Relaxed structures from a DFT study of an adlayer of NH on Ni(111)

They can include metastable forms and reference structures, such as a clean host or a free molecule. Learned potentials proposed many of the starting structures, and made any amorphous part.

A slab (H11N11Ni64, net moment 30 μB), relaxed in rev-vdW-DF2 with the first 32 atoms held:
86
Lattice="9.8909 0 0 -4.9455 8.5658 0 0 0 22.5" pbc="T T F"
Ni 0 0 6
Ni 2.473 0 6
Ni 4.946 0 6
Ni 7.418 0 6
Ni -1.236 2.141 6
Ni 1.236 2.141 6
Ni 3.709 2.141 6
Ni 6.182 2.141 6
Ni -2.473 4.283 6
Ni 0 4.283 6
Ni 2.473 4.283 6
Ni 4.946 4.283 6
Ni -3.709 6.424 6
Ni -1.236 6.424 6
Ni 1.236 6.424 6
Ni 3.709 6.424 6
Ni 0 1.428 8.019
Ni 2.473 1.428 8.019
Ni 4.946 1.428 8.019
Ni 7.418 1.428 8.019
Ni -1.236 3.569 8.019
Ni 1.236 3.569 8.019
Ni 3.709 3.569 8.019
Ni 6.182 3.569 8.019
Ni -2.473 5.71 8.019
Ni 0 5.71 8.019
Ni 2.473 5.71 8.019
Ni 4.946 5.71 8.019
Ni -3.709 7.852 8.019
Ni -1.236 7.852 8.019
Ni 1.236 7.852 8.019
Ni 3.709 7.852 8.019
Ni 1.217 0.702 10.038
Ni 3.712 0.698 10.013
Ni 8.661 0.703 10.043
Ni 0.003 2.846 10.03
Ni 7.418 2.843 10.029
Ni 2.471 2.857 10.028
Ni 4.96 2.861 10.013
Ni -1.229 4.992 10.038
Ni 1.246 4.999 10.03
Ni 3.71 5.019 10.038
Ni 6.18 5.006 10.027
Ni -2.482 7.135 10.027
Ni 0.011 7.145 10.029
Ni 2.486 7.138 10.043
Ni 4.914 7.156 10.046
Ni 6.212 0.696 10.115
Ni 3.712 2.139 11.961
Ni 6.096 6.474 11.982
Ni 1.252 2.044 12.092
Ni 8.654 2.053 12.064
Ni -2.48 4.344 12.091
Ni 2.566 4.319 12.092
Ni 4.916 4.383 12.083
Ni -1.294 6.4 12.09
Ni 1.313 6.47 12.064
Ni -2.575 8.542 12.082
Ni 6.197 2.123 12.184
Ni 0.069 4.244 12.165
Ni 2.71 8.429 12.199
Ni 0.023 8.562 12.183
N -1.264 3.505 13.133
N 0.042 5.767 13.133
N 4.884 1.463 13.23
N 1.39 3.481 13.161
N 6.161 3.677 13.178
N -1.342 7.817 13.177
N 1.572 0.887 13.457
N 8.453 0.941 13.468
N 3.728 4.619 13.457
Ni 3.825 6.444 13.49
N 2.175 7.2 13.467
Ni 4.987 8.454 13.494
N 5.603 6.758 13.715
H -1.269 3.469 14.164
H 1.385 3.484 14.192
H 6.145 3.718 14.206
H 0.07 5.789 14.163
H -1.387 7.81 14.205
H 2.147 1.167 14.265
H 7.911 1.222 14.296
H 4.85 1.483 14.259
H 3.773 3.982 14.266
H 1.661 7.528 14.296
H -3.678 6.4 14.461

A slab (H11N11Ni64, net moment 30.3 μB), relaxed in rev-vdW-DF2 with the first 32 atoms held:
86
Lattice="9.8909 0 0 -4.9455 8.5658 0 0 0 22.5" pbc="T T F"
Ni 0 0 6
Ni 2.473 0 6
Ni 4.946 0 6
Ni 7.418 0 6
Ni -1.236 2.141 6
Ni 1.236 2.141 6
Ni 3.709 2.141 6
Ni 6.182 2.141 6
Ni -2.473 4.283 6
Ni 0 4.283 6
Ni 2.473 4.283 6
Ni 4.946 4.283 6
Ni -3.709 6.424 6
Ni -1.236 6.424 6
Ni 1.236 6.424 6
Ni 3.709 6.424 6
Ni 0 1.428 8.019
Ni 2.473 1.428 8.019
Ni 4.946 1.428 8.019
Ni 7.418 1.428 8.019
Ni -1.236 3.569 8.019
Ni 1.236 3.569 8.019
Ni 3.709 3.569 8.019
Ni 6.182 3.569 8.019
Ni -2.473 5.71 8.019
Ni 0 5.71 8.019
Ni 2.473 5.71 8.019
Ni 4.946 5.71 8.019
Ni -3.709 7.852 8.019
Ni -1.236 7.852 8.019
Ni 1.236 7.852 8.019
Ni 3.709 7.852 8.019
Ni 3.713 0.695 10.037
Ni 4.957 2.843 9.992
Ni -0.002 2.869 10.046
Ni 2.475 2.852 10.007
Ni 7.424 2.862 10.036
Ni 1.226 4.995 10.049
Ni 3.696 4.993 10.016
Ni 6.207 4.999 10.022
Ni -2.469 7.124 10.032
Ni 2.47 7.148 9.997
Ni 4.964 7.159 10.019
Ni 1.235 0.713 10.05
Ni 6.187 0.704 10.052
Ni 8.662 0.72 10.066
Ni -1.237 4.977 10.095
Ni -0.012 7.14 10.051
Ni 4.946 4.266 11.943
Ni 3.713 2.176 12.027
Ni 3.727 6.38 11.958
Ni 2.468 0.005 12.112
Ni -1.257 2.244 12.097
Ni 1.276 2.194 12.078
Ni 6.222 2.188 12.063
Ni -1.276 6.343 12.131
Ni 1.261 6.437 12.056
Ni 6.146 6.353 12.118
Ni 7.451 0.023 12.165
Ni 2.536 4.304 12.158
Ni -0.009 0.065 12.302
Ni 4.954 0.051 12.271
Ni 0.008 4.307 12.33
Ni 7.255 4.272 12.934
N 4.94 1.641 13.2
N 0.02 1.67 13.234
N 2.546 2.817 13.213
N 3.685 7.688 13.216
N -3.661 7.791 13.23
N -1.282 7.79 13.218
N 1.284 7.803 13.243
N 1.379 5.109 13.261
N 7.402 2.521 13.388
N 5.675 5.097 13.366
N -1.151 5.118 13.487
H 4.922 1.721 14.227
H 2.546 2.788 14.242
H 3.642 7.66 14.245
H -1.324 7.763 14.249
H 0.026 1.728 14.263
H 7.403 2.095 14.326
H 1.427 5.212 14.285
H 5.292 5.338 14.29
H -3.613 7.747 14.259
H 1.296 7.708 14.269
H -0.885 5.424 14.435

A slab (H12N12Ni64, net moment 29.9 μB), relaxed in rev-vdW-DF2 with the first 32 atoms held:
88
Lattice="9.8909 0 0 -4.9455 8.5658 0 0 0 22.5" pbc="T T F"
Ni 0 0 6
Ni 2.473 0 6
Ni 4.946 0 6
Ni 7.418 0 6
Ni -1.236 2.141 6
Ni 1.236 2.141 6
Ni 3.709 2.141 6
Ni 6.182 2.141 6
Ni -2.473 4.283 6
Ni 0 4.283 6
Ni 2.473 4.283 6
Ni 4.946 4.283 6
Ni -3.709 6.424 6
Ni -1.236 6.424 6
Ni 1.236 6.424 6
Ni 3.709 6.424 6
Ni 0 1.428 8.019
Ni 2.473 1.428 8.019
Ni 4.946 1.428 8.019
Ni 7.418 1.428 8.019
Ni -1.236 3.569 8.019
Ni 1.236 3.569 8.019
Ni 3.709 3.569 8.019
Ni 6.182 3.569 8.019
Ni -2.473 5.71 8.019
Ni 0 5.71 8.019
Ni 2.473 5.71 8.019
Ni 4.946 5.71 8.019
Ni -3.709 7.852 8.019
Ni -1.236 7.852 8.019
Ni 1.236 7.852 8.019
Ni 3.709 7.852 8.019
Ni 1.219 0.694 10.044
Ni 3.709 0.693 9.99
Ni 8.661 0.709 10.031
Ni 0.007 2.855 10.023
Ni 2.473 2.855 9.999
Ni 4.963 2.866 9.99
Ni 7.418 2.865 10.032
Ni 1.24 4.991 10.023
Ni 3.718 5.022 10.044
Ni 6.189 5.012 10.048
Ni -2.482 7.124 10.048
Ni -0.008 7.133 10.032
Ni 2.48 7.135 10.031
Ni 6.196 0.706 10.051
Ni -1.229 4.992 10.076
Ni 4.925 7.15 10.11
Ni 3.72 2.135 11.923
Ni 8.67 2.09 12.04
Ni 1.289 6.438 12.041
Ni 2.453 0.004 12.07
Ni 5.002 0.002 12.127
Ni 1.288 2.078 12.052
Ni 6.209 2.091 12.127
Ni 2.554 4.271 12.053
Ni 4.931 4.298 12.071
Ni 2.569 8.51 12.101
Ni 0.083 4.235 12.223
Ni 7.412 4.275 12.212
Ni -1.232 6.434 12.213
Ni 6.044 6.503 12.163
Ni 0.007 0.085 12.85
Ni 3.637 6.374 12.86
N 4.887 1.461 13.177
N -1.2 3.441 13.211
N 1.424 3.461 13.181
N 6.11 3.537 13.206
N 0.129 5.743 13.212
N -2.592 5.779 13.221
N -1.245 7.931 13.206
N 1.551 0.88 13.368
N 8.361 0.933 13.37
N 3.723 4.638 13.37
N 2.134 7.285 13.372
N 5.112 7.043 13.65
H 4.879 1.466 14.207
H -1.211 3.357 14.24
H 1.466 3.436 14.211
H 6.062 3.572 14.235
H 0.196 5.794 14.241
H -1.299 7.954 14.235
H 1.918 1.083 14.311
H 8.003 1.161 14.308
H 3.73 4.213 14.31
H -2.579 5.772 14.256
H 1.752 7.484 14.309
H 5.464 6.846 14.6

A slab (H12N12Ni64, net moment 30 μB), relaxed in rev-vdW-DF2 with the first 32 atoms held:
88
Lattice="9.8909 0 0 -4.9455 8.5658 0 0 0 22.5" pbc="T T F"
Ni 0 0 6
Ni 2.473 0 6
Ni 4.946 0 6
Ni 7.418 0 6
Ni -1.236 2.141 6
Ni 1.236 2.141 6
Ni 3.709 2.141 6
Ni 6.182 2.141 6
Ni -2.473 4.283 6
Ni 0 4.283 6
Ni 2.473 4.283 6
Ni 4.946 4.283 6
Ni -3.709 6.424 6
Ni -1.236 6.424 6
Ni 1.236 6.424 6
Ni 3.709 6.424 6
Ni 0 1.428 8.019
Ni 2.473 1.428 8.019
Ni 4.946 1.428 8.019
Ni 7.418 1.428 8.019
Ni -1.236 3.569 8.019
Ni 1.236 3.569 8.019
Ni 3.709 3.569 8.019
Ni 6.182 3.569 8.019
Ni -2.473 5.71 8.019
Ni 0 5.71 8.019
Ni 2.473 5.71 8.019
Ni 4.946 5.71 8.019
Ni -3.709 7.852 8.019
Ni -1.236 7.852 8.019
Ni 1.236 7.852 8.019
Ni 3.709 7.852 8.019
Ni 1.225 0.703 10.015
Ni 3.71 0.696 9.982
Ni 6.178 0.719 10.049
Ni 8.662 0.716 10.043
Ni -0.009 2.866 10.034
Ni 2.474 2.861 9.979
Ni 4.977 2.86 9.996
Ni 1.228 4.99 10.028
Ni 3.724 5.01 10.037
Ni 6.205 4.996 10.042
Ni -2.465 7.122 10.039
Ni -0.011 7.138 10.047
Ni 2.475 7.124 10.025
Ni 7.413 2.862 10.068
Ni -1.23 4.992 10.117
Ni 4.934 7.135 10.068
Ni 3.698 2.151 11.897
Ni 1.278 2.12 12.007
Ni 2.548 4.268 12.032
Ni 2.487 8.495 12.032
Ni 2.464 0.023 12.05
Ni -1.194 2.099 12.111
Ni 4.954 4.271 12.06
Ni 1.239 6.431 12.055
Ni 6.131 6.447 12.104
Ni -0.003 0.015 12.228
Ni 4.945 0.017 12.156
Ni 6.192 2.083 12.32
Ni 0.094 4.244 12.317
Ni -2.451 4.265 12.315
Ni -1.23 6.43 12.293
Ni 3.676 6.398 12.526
N 1.3 0.807 13.206
N 7.577 1.237 13.225
N 4.742 1.484 13.219
N 1.482 3.436 13.2
N -1.298 7.955 13.245
N -1.152 3.431 13.319
N 6.072 3.602 13.29
N 3.728 4.75 13.291
N -2.602 5.79 13.294
N 0.143 5.763 13.294
N 2.247 7.238 13.292
N 5.051 7.184 13.371
H 1.397 0.87 14.231
H 4.69 1.446 14.248
H 1.564 3.357 14.225
H 7.623 1.17 14.252
H -1.174 3.36 14.348
H 5.982 3.665 14.316
H 3.714 4.484 14.288
H -2.657 5.837 14.326
H 0.234 5.849 14.319
H 2.039 7.387 14.292
H -1.365 8.008 14.272
H 5.277 7.192 14.378

A slab (H12N12Ni64, net moment 29.2 μB), relaxed in rev-vdW-DF2 with the first 32 atoms held:
88
Lattice="9.8909 0 0 -4.9455 8.5658 0 0 0 22.5" pbc="T T F"
Ni 0 0 6
Ni 2.473 0 6
Ni 4.946 0 6
Ni 7.418 0 6
Ni -1.236 2.141 6
Ni 1.236 2.141 6
Ni 3.709 2.141 6
Ni 6.182 2.141 6
Ni -2.473 4.283 6
Ni 0 4.283 6
Ni 2.473 4.283 6
Ni 4.946 4.283 6
Ni -3.709 6.424 6
Ni -1.236 6.424 6
Ni 1.236 6.424 6
Ni 3.709 6.424 6
Ni 0 1.428 8.019
Ni 2.473 1.428 8.019
Ni 4.946 1.428 8.019
Ni 7.418 1.428 8.019
Ni -1.236 3.569 8.019
Ni 1.236 3.569 8.019
Ni 3.709 3.569 8.019
Ni 6.182 3.569 8.019
Ni -2.473 5.71 8.019
Ni 0 5.71 8.019
Ni 2.473 5.71 8.019
Ni 4.946 5.71 8.019
Ni -3.709 7.852 8.019
Ni -1.236 7.852 8.019
Ni 1.236 7.852 8.019
Ni 3.709 7.852 8.019
Ni 3.703 0.717 10.011
Ni 6.17 0.723 10.038
Ni 8.657 0.712 10.016
Ni 0.002 2.854 10.02
Ni 4.951 2.852 10.035
Ni 7.404 2.861 10.038
Ni -1.249 5.006 10.038
Ni 1.239 4.995 10.015
Ni 6.176 5 10.011
Ni -2.467 7.135 10.035
Ni -0.014 7.144 10.038
Ni 2.475 7.137 10.02
Ni 1.231 0.722 10.053
Ni 2.463 2.856 10.053
Ni 3.704 5.005 10.053
Ni 4.936 7.138 10.053
Ni -1.217 2.14 12.037
Ni 0.011 4.267 12.037
Ni 1.255 6.422 12.037
Ni 2.484 8.55 12.037
Ni 2.462 0.009 12.075
Ni 3.696 2.146 12.074
Ni -2.456 4.273 12.139
Ni 4.935 4.292 12.075
Ni 6.169 6.429 12.075
Ni 0.017 8.556 12.139
Ni 9.882 0.005 12.196
Ni 2.464 4.288 12.196
Ni 6.227 2.115 12.279
Ni -1.191 6.398 12.279
Ni 1.188 2.17 12.363
Ni 3.66 6.452 12.362
N 7.609 1.318 13.212
N 4.871 1.421 13.237
N 6.15 3.636 13.237
N 0.19 5.601 13.212
N -2.547 5.705 13.237
N -1.268 7.919 13.237
N 1.282 0.634 13.292
N 2.564 2.856 13.292
N -0.217 2.981 13.256
N 3.755 4.918 13.291
N 5.036 7.139 13.292
N 2.256 7.263 13.256
H 7.669 1.283 14.241
H 0.25 5.566 14.241
H 1.351 0.541 14.318
H 4.796 1.43 14.266
H 2.68 2.842 14.317
H -0.34 3.052 14.278
H 6.104 3.697 14.266
H 3.824 4.825 14.317
H -2.623 5.714 14.265
H 5.151 7.125 14.317
H 2.134 7.334 14.278
H -1.313 7.98 14.266

A slab (H12N12Ni64, net moment 29.8 μB), relaxed in rev-vdW-DF2 with the first 32 atoms held:
88
Lattice="9.8909 0 0 -4.9455 8.5658 0 0 0 22.5" pbc="T T F"
Ni 0 0 6
Ni 2.473 0 6
Ni 4.946 0 6
Ni 7.418 0 6
Ni -1.236 2.141 6
Ni 1.236 2.141 6
Ni 3.709 2.141 6
Ni 6.182 2.141 6
Ni -2.473 4.283 6
Ni 0 4.283 6
Ni 2.473 4.283 6
Ni 4.946 4.283 6
Ni -3.709 6.424 6
Ni -1.236 6.424 6
Ni 1.236 6.424 6
Ni 3.709 6.424 6
Ni 0 1.428 8.019
Ni 2.473 1.428 8.019
Ni 4.946 1.428 8.019
Ni 7.418 1.428 8.019
Ni -1.236 3.569 8.019
Ni 1.236 3.569 8.019
Ni 3.709 3.569 8.019
Ni 6.182 3.569 8.019
Ni -2.473 5.71 8.019
Ni 0 5.71 8.019
Ni 2.473 5.71 8.019
Ni 4.946 5.71 8.019
Ni -3.709 7.852 8.019
Ni -1.236 7.852 8.019
Ni 1.236 7.852 8.019
Ni 3.709 7.852 8.019
Ni 1.233 0.706 10.012
Ni 3.708 0.715 10.013
Ni 6.169 0.724 10.042
Ni 8.659 0.714 10.017
Ni 4.959 2.849 10.039
Ni -0.003 2.857 10.022
Ni 2.478 2.862 10.012
Ni 1.238 4.993 10.017
Ni 3.721 5.004 10.047
Ni 6.197 4.988 10.043
Ni -2.461 7.13 10.039
Ni -0.016 7.144 10.042
Ni 2.481 7.133 10.008
Ni 4.945 7.125 10.047
Ni 7.405 2.864 10.064
Ni -1.251 5.003 10.064
Ni 1.263 6.438 12.018
Ni 2.474 8.536 12.018
Ni 2.452 0.008 12.075
Ni 4.945 0 12.148
Ni -1.182 2.092 12.068
Ni 1.226 2.147 12.069
Ni 3.692 2.155 12.075
Ni 0.07 4.261 12.068
Ni 2.475 4.301 12.135
Ni 4.952 4.283 12.089
Ni -3.706 6.418 12.089
Ni 4.931 8.554 12.135
Ni 6.219 2.104 12.322
Ni -1.186 6.411 12.322
Ni -2.413 4.248 12.358
Ni 3.679 6.441 12.377
N 1.208 0.754 13.198
N 7.609 1.262 13.221
N 2.423 2.86 13.198
N -0.978 3.42 13.247
N 0.239 5.628 13.221
N 2.27 7.255 13.247
N 4.842 1.425 13.259
N 6.08 3.612 13.314
N 3.738 4.892 13.287
N -2.561 5.777 13.314
N 5.05 7.165 13.287
N -1.286 7.943 13.259
H 1.263 0.757 14.227
H 7.666 1.188 14.247
H 2.448 2.81 14.227
H 0.331 5.616 14.247
H 4.769 1.414 14.288
H -0.912 3.382 14.274
H 5.972 3.652 14.341
H 3.783 4.763 14.31
H -2.649 5.851 14.341
H 5.184 7.191 14.31
H 2.123 7.34 14.265
H -1.313 8.012 14.288

A slab (H13N13Ni64, net moment 29.9 μB), relaxed in rev-vdW-DF2 with the first 32 atoms held:
90
Lattice="9.8909 0 0 -4.9455 8.5658 0 0 0 22.5" pbc="T T F"
Ni 0 0 6
Ni 2.473 0 6
Ni 4.946 0 6
Ni 7.418 0 6
Ni -1.236 2.141 6
Ni 1.236 2.141 6
Ni 3.709 2.141 6
Ni 6.182 2.141 6
Ni -2.473 4.283 6
Ni 0 4.283 6
Ni 2.473 4.283 6
Ni 4.946 4.283 6
Ni -3.709 6.424 6
Ni -1.236 6.424 6
Ni 1.236 6.424 6
Ni 3.709 6.424 6
Ni 0 1.428 8.019
Ni 2.473 1.428 8.019
Ni 4.946 1.428 8.019
Ni 7.418 1.428 8.019
Ni -1.236 3.569 8.019
Ni 1.236 3.569 8.019
Ni 3.709 3.569 8.019
Ni 6.182 3.569 8.019
Ni -2.473 5.71 8.019
Ni 0 5.71 8.019
Ni 2.473 5.71 8.019
Ni 4.946 5.71 8.019
Ni -3.709 7.852 8.019
Ni -1.236 7.852 8.019
Ni 1.236 7.852 8.019
Ni 3.709 7.852 8.019
Ni 1.239 0.722 10.024
Ni 3.712 0.716 10.029
Ni 6.185 0.712 10.003
Ni 8.658 0.716 10.03
Ni 4.945 2.852 10.029
Ni 7.425 2.851 10.029
Ni -1.225 4.99 10.025
Ni 3.704 4.99 10.024
Ni 6.185 5.007 10.028
Ni -2.48 7.13 10.028
Ni 0.008 7.134 10.029
Ni 2.473 7.134 10.03
Ni 4.96 7.13 10.028
Ni 0.006 2.855 10.067
Ni 2.474 2.855 10.067
Ni 1.24 4.992 10.067
Ni 6.188 2.171 12.091
Ni 5.005 4.323 12.054
Ni 7.37 4.323 12.054
Ni -1.295 6.446 12.054
Ni 3.778 6.446 12.055
Ni -2.478 8.495 12.054
Ni -0.023 8.546 12.091
Ni 2.506 8.547 12.091
Ni 4.961 8.495 12.055
Ni -1.229 2.139 12.187
Ni 1.242 2.109 12.229
Ni 3.714 2.139 12.188
Ni -0.02 4.294 12.229
Ni 2.503 4.295 12.229
Ni 1.242 6.42 12.187
Ni -3.703 6.421 12.813
N -0.007 1.27 13.225
N 2.49 1.269 13.224
N 4.982 1.406 13.196
N 7.393 1.407 13.197
N -1.371 3.633 13.225
N 3.855 3.633 13.224
N -0.123 5.795 13.225
N 2.606 5.795 13.225
N 1.242 7.884 13.197
N 1.241 3.566 13.309
N 6.187 4.702 13.366
N -2.215 7.281 13.366
N 4.7 7.28 13.365
H 4.995 1.399 14.227
H 7.383 1.399 14.227
H 1.243 7.897 14.227
H -0.017 1.236 14.257
H 2.499 1.234 14.255
H -1.406 3.644 14.256
H 1.239 3.567 14.343
H 3.89 3.643 14.255
H 6.188 4.286 14.311
H -0.15 5.82 14.256
H 2.63 5.82 14.257
H -1.854 7.488 14.311
H 4.342 7.486 14.311

A slab (H13N13Ni64, net moment 29 μB), relaxed in rev-vdW-DF2 with the first 32 atoms held:
90
Lattice="9.8909 0 0 -4.9455 8.5658 0 0 0 22.5" pbc="T T F"
Ni 0 0 6
Ni 2.473 0 6
Ni 4.946 0 6
Ni 7.418 0 6
Ni -1.236 2.141 6
Ni 1.236 2.141 6
Ni 3.709 2.141 6
Ni 6.182 2.141 6
Ni -2.473 4.283 6
Ni 0 4.283 6
Ni 2.473 4.283 6
Ni 4.946 4.283 6
Ni -3.709 6.424 6
Ni -1.236 6.424 6
Ni 1.236 6.424 6
Ni 3.709 6.424 6
Ni 0 1.428 8.019
Ni 2.473 1.428 8.019
Ni 4.946 1.428 8.019
Ni 7.418 1.428 8.019
Ni -1.236 3.569 8.019
Ni 1.236 3.569 8.019
Ni 3.709 3.569 8.019
Ni 6.182 3.569 8.019
Ni -2.473 5.71 8.019
Ni 0 5.71 8.019
Ni 2.473 5.71 8.019
Ni 4.946 5.71 8.019
Ni -3.709 7.852 8.019
Ni -1.236 7.852 8.019
Ni 1.236 7.852 8.019
Ni 3.709 7.852 8.019
Ni 1.224 0.709 9.986
Ni 3.706 0.73 10.002
Ni 6.174 0.723 10.04
Ni 8.661 0.721 10.032
Ni -0.004 2.873 10.021
Ni 2.492 2.854 9.985
Ni 1.234 4.992 10.023
Ni 3.73 4.999 10.024
Ni 6.197 4.984 10.044
Ni -2.466 7.124 10.027
Ni 2.475 7.123 10.016
Ni -0.017 7.152 10.05
Ni 4.949 2.829 10.06
Ni 7.403 2.862 10.071
Ni -1.231 4.997 10.116
Ni 4.936 7.13 10.053
Ni 2.458 0.056 11.986
Ni 1.305 2.122 11.967
Ni 2.557 4.255 12
Ni 1.236 6.451 12.046
Ni 2.483 8.504 12.015
Ni 4.901 0.108 12.107
Ni -1.157 2.124 12.087
Ni 4.939 4.201 12.064
Ni 6.142 6.438 12.085
Ni -0.003 0.015 12.188
Ni 6.212 2.09 12.313
Ni -2.441 4.282 12.328
Ni 0.122 4.258 12.295
Ni -1.226 6.458 12.296
Ni 3.692 6.382 12.432
N 1.286 0.8 13.164
N 7.634 1.246 13.196
N 1.514 3.415 13.196
N -1.322 8.01 13.194
Ni 3.517 2.272 13.28
N -1.12 3.449 13.301
N 6.09 3.6 13.289
N 3.725 4.757 13.278
N -2.595 5.813 13.293
N 0.151 5.777 13.287
N 2.294 7.22 13.259
N 5.042 7.172 13.327
N 5.012 1.339 13.463
H 1.545 0.946 14.175
H 7.704 1.183 14.221
H 1.583 3.31 14.227
H -1.435 8.184 14.208
H -1.106 3.352 14.328
H 5.956 3.632 14.311
H 3.658 4.565 14.291
H 0.25 5.839 14.311
H -2.658 5.869 14.322
H 5.221 7.182 14.341
H 2.155 7.324 14.276
H 5.353 1.022 14.385
N 2.941 2.046 14.973
H 3.661 1.726 15.651

A slab (H13N13Ni64, net moment 30.5 μB), relaxed in rev-vdW-DF2 with the first 32 atoms held:
90
Lattice="9.8909 0 0 -4.9455 8.5658 0 0 0 22.5" pbc="T T F"
Ni 0 0 6
Ni 2.473 0 6
Ni 4.946 0 6
Ni 7.418 0 6
Ni -1.236 2.141 6
Ni 1.236 2.141 6
Ni 3.709 2.141 6
Ni 6.182 2.141 6
Ni -2.473 4.283 6
Ni 0 4.283 6
Ni 2.473 4.283 6
Ni 4.946 4.283 6
Ni -3.709 6.424 6
Ni -1.236 6.424 6
Ni 1.236 6.424 6
Ni 3.709 6.424 6
Ni 0 1.428 8.019
Ni 2.473 1.428 8.019
Ni 4.946 1.428 8.019
Ni 7.418 1.428 8.019
Ni -1.236 3.569 8.019
Ni 1.236 3.569 8.019
Ni 3.709 3.569 8.019
Ni 6.182 3.569 8.019
Ni -2.473 5.71 8.019
Ni 0 5.71 8.019
Ni 2.473 5.71 8.019
Ni 4.946 5.71 8.019
Ni -3.709 7.852 8.019
Ni -1.236 7.852 8.019
Ni 1.236 7.852 8.019
Ni 3.709 7.852 8.019
Ni 3.719 0.698 10.021
Ni 6.174 0.701 10.02
Ni 2.457 2.843 10.006
Ni 7.44 2.845 10.011
Ni 4.951 2.871 10
Ni -1.229 5.009 10.026
Ni 1.232 5.008 10.023
Ni 3.726 4.991 10.002
Ni 6.172 4.989 10.01
Ni -2.457 7.134 10.031
Ni 2.462 7.132 10.026
Ni 4.95 7.159 10.018
Ni 1.23 0.721 10.089
Ni 8.668 0.717 10.071
Ni 0.007 2.844 10.08
Ni 0.002 7.134 10.122
Ni 3.725 2.171 11.979
Ni 6.202 2.189 12.015
Ni 7.387 4.242 12.019
Ni 2.514 4.262 11.988
Ni 3.747 6.394 12.012
Ni 6.161 6.389 12.014
Ni 2.458 0.013 12.091
Ni 7.437 0.017 12.068
Ni -0.001 4.257 12.082
Ni 4.953 0.036 12.307
Ni 4.96 4.279 12.342
Ni -1.276 6.39 12.337
Ni 1.278 6.397 12.317
Ni 8.607 2.179 12.358
Ni -4.932 8.542 12.394
Ni 1.304 2.179 12.492
N 4.952 1.63 13.169
N 2.748 2.997 13.229
N 7.231 2.959 13.249
N -2.659 5.583 13.2
N 2.659 5.592 13.179
N 4.953 6.92 13.222
N 8.511 0.661 13.341
N 0.009 5.561 13.308
N -1.35 7.923 13.305
N 1.37 7.924 13.293
N 1.385 0.62 13.394
N -0.035 3.02 13.375
H 3.209 3.225 14.146
H 4.924 1.819 14.181
H -2.815 5.465 14.211
H 2.78 5.479 14.194
H 4.974 6.739 14.236
H 0.012 5.445 14.333
H -1.434 7.994 14.331
H 1.463 7.998 14.318
H 1.524 0.491 14.408
H 8.339 0.636 14.358
H -0.143 3.2 14.384
N 4.901 4.136 14.358
H 5.78 3.694 14.671
H 4.793 4.973 14.948

A slab (H13N13Ni64, net moment 30.5 μB), relaxed in rev-vdW-DF2 with the first 32 atoms held:
90
Lattice="9.8909 0 0 -4.9455 8.5658 0 0 0 22.5" pbc="T T F"
Ni 0 0 6
Ni 2.473 0 6
Ni 4.946 0 6
Ni 7.418 0 6
Ni -1.236 2.141 6
Ni 1.236 2.141 6
Ni 3.709 2.141 6
Ni 6.182 2.141 6
Ni -2.473 4.283 6
Ni 0 4.283 6
Ni 2.473 4.283 6
Ni 4.946 4.283 6
Ni -3.709 6.424 6
Ni -1.236 6.424 6
Ni 1.236 6.424 6
Ni 3.709 6.424 6
Ni 0 1.428 8.019
Ni 2.473 1.428 8.019
Ni 4.946 1.428 8.019
Ni 7.418 1.428 8.019
Ni -1.236 3.569 8.019
Ni 1.236 3.569 8.019
Ni 3.709 3.569 8.019
Ni 6.182 3.569 8.019
Ni -2.473 5.71 8.019
Ni 0 5.71 8.019
Ni 2.473 5.71 8.019
Ni 4.946 5.71 8.019
Ni -3.709 7.852 8.019
Ni -1.236 7.852 8.019
Ni 1.236 7.852 8.019
Ni 3.709 7.852 8.019
Ni 3.721 0.7 10.02
Ni 6.175 0.7 10.021
Ni 2.461 2.843 10.021
Ni 7.436 2.843 10.021
Ni 4.949 2.86 10.002
Ni -1.229 5.006 10.023
Ni 1.235 5.006 10.024
Ni 3.718 4.994 10.003
Ni 6.18 4.994 10.004
Ni -2.457 7.131 10.03
Ni 2.464 7.13 10.03
Ni 4.949 7.156 10.029
Ni 1.229 0.718 10.071
Ni 8.667 0.717 10.07
Ni 0.003 2.842 10.07
Ni 0.004 7.131 10.114
Ni 3.704 2.181 12.035
Ni 6.2 2.181 12.035
Ni 2.515 4.24 12.032
Ni 7.388 4.24 12.032
Ni 3.743 6.394 12.038
Ni 6.161 6.393 12.038
Ni 2.466 0.015 12.065
Ni 7.438 0.016 12.064
Ni 0.005 4.259 12.066
Ni 4.952 4.275 12.099
Ni 4.952 0.029 12.276
Ni -1.27 6.389 12.307
Ni 1.283 6.389 12.308
Ni 1.308 2.183 12.376
Ni 8.597 2.184 12.379
Ni 4.953 8.544 12.361
N 4.952 1.598 13.193
N -2.635 5.593 13.206
N 2.648 5.592 13.207
N 4.952 6.945 13.239
N 1.387 0.654 13.336
N 8.518 0.653 13.336
N 0.008 3.008 13.338
N 2.679 2.962 13.269
N 7.225 2.964 13.269
N 0.006 5.561 13.292
N -1.35 7.92 13.278
N 1.363 7.92 13.278
H 4.951 1.623 14.221
H -2.693 5.526 14.232
H 2.707 5.526 14.232
N 4.953 4.158 14.269
H 0.005 5.44 14.317
H 4.95 6.851 14.266
H -1.437 7.997 14.305
H 1.448 7.997 14.305
H 1.541 0.608 14.355
H 8.364 0.602 14.355
H 0.012 3.17 14.356
H 4.098 3.611 14.465
H 5.812 3.616 14.464
H 4.95 5.002 14.846
